Relaxed surfaces of La2Rh4Sb3 (Cmce)

Miller indices refer to the conventional cell with roughly a = 6.2 Å, b = 16.3 Å, c = 7.4 Å. A slab's termination, or an adsorbate's site, needn't be the most stable one. Unless it was free, the lattice is the bulk crystal's, which may come from another functional.

A (101) slab (16 La, 32 Rh and 24 Sb atoms), relaxed in RPBE with the first 36 atoms held:
72
Lattice="9.7697 0 0 0 16.3966 0 0 0 23.6398" pbc="T T F"
La 9.308 6.507 10.227
La 4.423 9.89 10.227
Rh 4.795 2.809 10.541
Rh 9.68 13.587 10.541
Sb 0 0 10.616
Sb 4.885 0 10.616
Rh 7.327 1.194 10.616
Sb 7.327 3.906 10.616
Sb 2.442 4.293 10.616
Rh 2.442 7.004 10.616
Rh 7.327 9.392 10.616
Sb 7.327 12.104 10.616
Sb 2.442 12.491 10.616
Rh 2.442 15.203 10.616
Rh 0.089 2.809 10.692
Rh 4.974 13.587 10.692
La 5.347 6.507 11.006
La 0.462 9.89 11.006
La 2.394 1.692 12.634
La 7.279 14.705 12.634
Rh 7.652 5.389 12.948
Rh 2.767 11.008 12.948
Rh 5.299 1.194 13.023
Sb 5.299 3.906 13.023
Sb 0.414 4.293 13.023
Rh 0.414 7.004 13.023
Sb 2.856 8.198 13.023
Sb 7.741 8.198 13.023
Rh 5.299 9.392 13.023
Sb 5.299 12.104 13.023
Sb 0.414 12.491 13.023
Rh 0.414 15.203 13.023
Rh 2.946 5.389 13.099
Rh 7.831 11.008 13.099
La 8.203 1.692 13.413
La 3.318 14.705 13.413
La 6.692 1.951 7.901
Sb 9.473 3.983 7.93
Sb 4.589 12.414 7.93
La 1.807 14.446 7.901
Sb 4.489 4.352 8.117
Sb 9.374 12.045 8.117
Rh 9.095 1.301 8.331
Rh 1.969 5.373 8.294
Sb 1.982 8.214 8.281
Sb 6.867 8.183 8.281
Rh 6.854 11.024 8.294
Rh 4.21 15.095 8.331
Rh 7.024 5.324 8.393
Rh 2.139 11.073 8.393
Rh 4.444 6.97 8.511
Rh 9.329 9.426 8.511
La 2.381 1.721 8.678
La 7.266 14.675 8.678
La 5.36 6.477 14.962
La 0.475 9.92 14.962
Rh 3.297 1.228 15.129
Rh 8.182 15.169 15.129
Rh 0.718 2.874 15.247
Rh 5.602 13.522 15.247
Rh 5.772 2.826 15.346
Rh 8.416 6.897 15.309
Rh 3.531 9.499 15.309
Rh 0.887 13.571 15.346
Sb 0.874 0.015 15.359
Sb 5.759 16.381 15.359
Sb 3.252 3.846 15.523
Sb 8.137 12.55 15.523
Sb 8.037 4.216 15.709
La 1.049 6.248 15.739
La 5.934 10.149 15.739
Sb 3.153 12.181 15.709

A (101) slab with N added as an adsorbate (16 La, 1 N, 32 Rh and 24 Sb atoms), relaxed in RPBE with the first 36 atoms held:
73
Lattice="9.7697 0 0 0 16.3966 0 0 0 23.6398" pbc="T T F"
La 6.692 1.951 6.651
Sb 9.473 3.983 6.68
Sb 4.589 12.414 6.68
La 1.807 14.446 6.651
Sb 4.489 4.352 6.867
Sb 9.374 12.045 6.867
Rh 1.969 5.373 7.044
Sb 1.982 8.214 7.031
Sb 6.867 8.183 7.031
Rh 6.854 11.024 7.044
Rh 9.095 1.301 7.081
Rh 7.024 5.324 7.143
Rh 2.139 11.073 7.143
Rh 4.21 15.095 7.081
Rh 4.444 6.97 7.261
Rh 9.329 9.426 7.261
La 2.381 1.721 7.428
La 7.266 14.675 7.428
La 9.308 6.507 8.977
La 4.423 9.89 8.977
Rh 4.795 2.809 9.291
Rh 9.68 13.587 9.291
Sb 0 0 9.366
Sb 4.885 0 9.366
Rh 7.327 1.194 9.366
Rh 0.089 2.809 9.442
Sb 7.327 3.906 9.366
Sb 2.442 4.293 9.366
Rh 2.442 7.004 9.366
Rh 7.327 9.392 9.366
Sb 7.327 12.104 9.366
Sb 2.442 12.491 9.366
Rh 4.974 13.587 9.442
Rh 2.442 15.203 9.366
La 5.347 6.507 9.756
La 0.462 9.89 9.756
La 2.377 1.669 11.389
La 7.285 14.735 11.396
Rh 5.381 1.142 11.731
Rh 7.582 5.139 11.704
Rh 0.403 7.021 11.733
Sb 2.888 8.163 11.73
Rh 0.502 15.242 11.733
Sb 5.208 3.821 11.768
Rh 5.345 9.384 11.752
Rh 2.712 11.136 11.794
Sb 5.224 12.097 11.772
Sb 0.351 12.533 11.799
Sb 0.412 4.365 11.863
Rh 2.962 5.342 11.938
Sb 7.884 8.474 11.867
Rh 7.769 11.185 11.936
La 8.203 1.766 12.322
La 3.315 14.704 12.299
La 5.534 6.44 13.687
Rh 3.356 1.221 13.88
Rh 8.105 6.826 13.933
Rh 8.237 15.209 13.89
Rh 0.752 2.833 14.012
Rh 3.556 9.362 14.034
La 0.568 10.003 14.042
Rh 5.632 13.537 13.98
Sb 0.916 0.026 14.115
Rh 5.842 2.832 14.087
Rh 0.944 13.594 14.099
Sb 5.799 16.386 14.115
Sb 3.283 3.831 14.296
Sb 8.145 12.609 14.337
La 5.927 10.145 14.516
Sb 3.232 12.21 14.514
Sb 8.137 4.212 14.619
La 1.294 6.487 14.681
N 1.88 8.525 15.078

A (101) slab with N added as an adsorbate (16 La, 1 N, 32 Rh and 24 Sb atoms), relaxed in RPBE with the first 36 atoms held:
73
Lattice="9.7697 0 0 0 16.3966 0 0 0 23.6398" pbc="T T F"
La 6.692 1.951 6.651
Sb 9.473 3.983 6.68
Sb 4.589 12.414 6.68
La 1.807 14.446 6.651
Sb 4.489 4.352 6.867
Sb 9.374 12.045 6.867
Rh 1.969 5.373 7.044
Sb 1.982 8.214 7.031
Sb 6.867 8.183 7.031
Rh 6.854 11.024 7.044
Rh 9.095 1.301 7.081
Rh 7.024 5.324 7.143
Rh 2.139 11.073 7.143
Rh 4.21 15.095 7.081
Rh 4.444 6.97 7.261
Rh 9.329 9.426 7.261
La 2.381 1.721 7.428
La 7.266 14.675 7.428
La 9.308 6.507 8.977
La 4.423 9.89 8.977
Rh 4.795 2.809 9.291
Rh 9.68 13.587 9.291
Sb 0 0 9.366
Sb 4.885 0 9.366
Rh 7.327 1.194 9.366
Rh 0.089 2.809 9.442
Sb 7.327 3.906 9.366
Sb 2.442 4.293 9.366
Rh 2.442 7.004 9.366
Rh 7.327 9.392 9.366
Sb 7.327 12.104 9.366
Sb 2.442 12.491 9.366
Rh 4.974 13.587 9.442
Rh 2.442 15.203 9.366
La 5.347 6.507 9.756
La 0.462 9.89 9.756
La 2.393 1.67 11.394
La 7.284 14.734 11.378
Rh 5.387 1.157 11.734
Sb 0.329 4.315 11.732
Sb 7.762 8.189 11.703
Rh 5.353 9.348 11.744
Rh 2.759 11.141 11.719
Rh 0.506 15.232 11.729
Sb 5.22 3.86 11.78
Rh 7.566 5.311 11.787
Rh 0.435 6.997 11.781
Sb 2.885 8.145 11.807
Sb 5.285 12.044 11.832
Sb 0.384 12.521 11.797
Rh 7.843 11.099 11.92
Rh 2.917 5.319 11.964
La 8.197 1.728 12.337
La 3.329 14.646 12.326
La 5.337 6.494 13.72
Rh 3.341 1.227 13.882
La 0.353 9.868 13.934
Rh 8.248 15.236 13.89
Rh 0.771 2.96 13.961
Rh 3.583 9.469 13.99
Rh 5.643 13.556 14.002
Sb 0.923 0.02 14.106
Rh 5.812 2.823 14.088
Rh 8.204 7.088 14.14
Rh 0.987 13.576 14.099
Sb 5.791 16.377 14.115
Sb 8.178 12.651 14.281
Sb 3.317 3.83 14.387
La 1.057 6.148 14.413
Sb 8.022 4.311 14.498
Sb 3.255 12.089 14.517
La 6.353 9.982 14.641
N 8.355 8.92 14.976

A (101) slab with O added as an adsorbate (16 La, 1 O, 32 Rh and 24 Sb atoms), relaxed in RPBE with the first 36 atoms held:
73
Lattice="9.7697 0 0 0 16.3966 0 0 0 23.6398" pbc="T T F"
La 6.692 1.951 6.651
Sb 9.473 3.983 6.68
Sb 4.589 12.414 6.68
La 1.807 14.446 6.651
Sb 4.489 4.352 6.867
Sb 9.374 12.045 6.867
Rh 1.969 5.373 7.044
Sb 1.982 8.214 7.031
Sb 6.867 8.183 7.031
Rh 6.854 11.024 7.044
Rh 9.095 1.301 7.081
Rh 7.024 5.324 7.143
Rh 2.139 11.073 7.143
Rh 4.21 15.095 7.081
Rh 4.444 6.97 7.261
Rh 9.329 9.426 7.261
La 2.381 1.721 7.428
La 7.266 14.675 7.428
La 9.308 6.507 8.977
La 4.423 9.89 8.977
Rh 4.795 2.809 9.291
Rh 9.68 13.587 9.291
Sb 0 0 9.366
Sb 4.885 0 9.366
Rh 7.327 1.194 9.366
Rh 0.089 2.809 9.442
Sb 7.327 3.906 9.366
Sb 2.442 4.293 9.366
Rh 2.442 7.004 9.366
Rh 7.327 9.392 9.366
Sb 7.327 12.104 9.366
Sb 2.442 12.491 9.366
Rh 4.974 13.587 9.442
Rh 2.442 15.203 9.366
La 5.347 6.507 9.756
La 0.462 9.89 9.756
La 2.371 1.665 11.384
La 7.286 14.731 11.391
Rh 5.367 1.141 11.733
Rh 7.554 5.136 11.704
Rh 5.354 9.371 11.697
Rh 0.501 15.246 11.729
Sb 5.18 3.821 11.768
Sb 0.383 4.333 11.833
Rh 0.398 7.006 11.764
Sb 2.888 8.156 11.762
Rh 2.72 11.139 11.8
Sb 5.231 12.089 11.766
Sb 0.364 12.544 11.797
Rh 2.926 5.338 11.945
Sb 7.887 8.458 11.858
Rh 7.79 11.183 11.947
La 8.18 1.754 12.331
La 3.326 14.702 12.296
La 5.455 6.434 13.69
Rh 3.335 1.218 13.883
Rh 8.037 6.807 13.932
Rh 8.239 15.219 13.889
Rh 0.704 2.832 14.016
Rh 3.756 9.494 14.036
La 0.629 9.979 13.981
Rh 5.704 13.528 13.956
Sb 0.915 0.018 14.115
Rh 5.789 2.822 14.091
Rh 0.976 13.613 14.099
Sb 5.785 16.374 14.114
Sb 3.239 3.827 14.306
Sb 8.219 12.617 14.363
La 6.059 10.15 14.507
Sb 3.272 12.234 14.528
Sb 8.058 4.185 14.639
La 1.059 6.357 14.614
O 1.481 8.403 15.202

A (101) slab with O added as an adsorbate (16 La, 1 O, 32 Rh and 24 Sb atoms), relaxed in RPBE with the first 36 atoms held:
73
Lattice="9.7697 0 0 0 16.3966 0 0 0 23.6398" pbc="T T F"
La 6.692 1.951 6.651
Sb 9.473 3.983 6.68
Sb 4.589 12.414 6.68
La 1.807 14.446 6.651
Sb 4.489 4.352 6.867
Sb 9.374 12.045 6.867
Rh 1.969 5.373 7.044
Sb 1.982 8.214 7.031
Sb 6.867 8.183 7.031
Rh 6.854 11.024 7.044
Rh 9.095 1.301 7.081
Rh 7.024 5.324 7.143
Rh 2.139 11.073 7.143
Rh 4.21 15.095 7.081
Rh 4.444 6.97 7.261
Rh 9.329 9.426 7.261
La 2.381 1.721 7.428
La 7.266 14.675 7.428
La 9.308 6.507 8.977
La 4.423 9.89 8.977
Rh 4.795 2.809 9.291
Rh 9.68 13.587 9.291
Sb 0 0 9.366
Sb 4.885 0 9.366
Rh 7.327 1.194 9.366
Rh 0.089 2.809 9.442
Sb 7.327 3.906 9.366
Sb 2.442 4.293 9.366
Rh 2.442 7.004 9.366
Rh 7.327 9.392 9.366
Sb 7.327 12.104 9.366
Sb 2.442 12.491 9.366
Rh 4.974 13.587 9.442
Rh 2.442 15.203 9.366
La 5.347 6.507 9.756
La 0.462 9.89 9.756
La 2.406 1.663 11.391
La 7.249 14.731 11.385
Rh 5.385 1.151 11.728
Rh 0.479 7.037 11.658
Rh 2.652 11.229 11.678
Rh 0.479 15.256 11.736
Sb 5.253 3.85 11.802
Sb 0.354 4.312 11.765
Rh 7.613 5.235 11.77
Sb 7.77 8.249 11.784
Rh 5.28 9.394 11.768
Sb 5.252 12.063 11.826
Sb 0.295 12.575 11.774
Sb 3.008 7.948 11.85
Rh 7.802 11.062 11.945
Rh 2.912 5.215 11.955
La 8.205 1.708 12.291
La 3.283 14.633 12.341
La 0.513 9.969 13.715
Rh 3.357 1.18 13.892
Rh 3.037 9.605 13.926
Rh 8.205 15.193 13.881
Rh 0.846 2.877 13.952
La 5.527 6.441 13.983
Rh 8.701 6.831 13.995
Rh 5.541 13.567 14.017
Sb 0.89 0.041 14.11
Rh 5.878 2.785 14.105
Rh 0.871 13.589 14.1
Sb 5.793 16.387 14.118
Sb 8.091 12.586 14.295
Sb 3.357 3.779 14.375
La 1.231 6.261 14.493
Sb 8.175 4.157 14.556
La 5.853 10.095 14.645
Sb 3.122 12.229 14.681
O 6.021 8.061 15.304

A (101) slab (16 La, 32 Rh and 24 Sb atoms), relaxed in RPBE with the first 36 atoms held:
72
Lattice="9.7697 0 0 0 16.3966 0 0 0 23.6398" pbc="T T F"
La 6.692 1.951 6.651
Sb 9.473 3.983 6.68
Sb 4.589 12.414 6.68
La 1.807 14.446 6.651
Sb 4.489 4.352 6.867
Sb 9.374 12.045 6.867
Rh 1.969 5.373 7.044
Sb 1.982 8.214 7.031
Sb 6.867 8.183 7.031
Rh 6.854 11.024 7.044
Rh 9.095 1.301 7.081
Rh 7.024 5.324 7.143
Rh 2.139 11.073 7.143
Rh 4.21 15.095 7.081
Rh 4.444 6.97 7.261
Rh 9.329 9.426 7.261
La 2.381 1.721 7.428
La 7.266 14.675 7.428
La 9.308 6.507 8.977
La 4.423 9.89 8.977
Rh 4.795 2.809 9.291
Rh 9.68 13.587 9.291
Sb 0 0 9.366
Sb 4.885 0 9.366
Rh 7.327 1.194 9.366
Rh 0.089 2.809 9.442
Sb 7.327 3.906 9.366
Sb 2.442 4.293 9.366
Rh 2.442 7.004 9.366
Rh 7.327 9.392 9.366
Sb 7.327 12.104 9.366
Sb 2.442 12.491 9.366
Rh 4.974 13.587 9.442
Rh 2.442 15.203 9.366
La 5.347 6.507 9.756
La 0.462 9.89 9.756
La 2.382 1.658 11.39
La 7.268 14.737 11.39
Rh 5.38 1.136 11.735
Rh 0.458 7.023 11.735
Rh 5.342 9.376 11.732
Rh 0.493 15.259 11.736
Sb 5.216 3.826 11.769
Sb 0.365 4.316 11.779
Rh 7.569 5.226 11.757
Sb 2.929 8.095 11.823
Sb 7.811 8.294 11.822
Rh 2.683 11.165 11.751
Sb 5.248 12.08 11.776
Sb 0.334 12.567 11.77
Rh 2.942 5.305 11.933
Rh 7.827 11.088 11.931
La 8.194 1.728 12.341
La 3.31 14.666 12.348
La 5.449 6.406 13.719
La 0.552 9.98 13.714
Rh 3.332 1.22 13.871
Rh 8.216 15.174 13.872
Rh 0.75 2.893 14.006
Rh 8.422 6.868 14.024
Rh 3.526 9.527 14.021
Rh 5.62 13.494 14.007
Sb 0.896 0.024 14.124
Rh 5.806 2.817 14.094
Rh 0.918 13.582 14.093
Sb 5.783 16.376 14.126
Sb 3.283 3.835 14.337
Sb 8.164 12.56 14.33
La 1.073 6.24 14.48
La 5.949 10.159 14.473
Sb 8.067 4.213 14.576
Sb 3.172 12.177 14.578
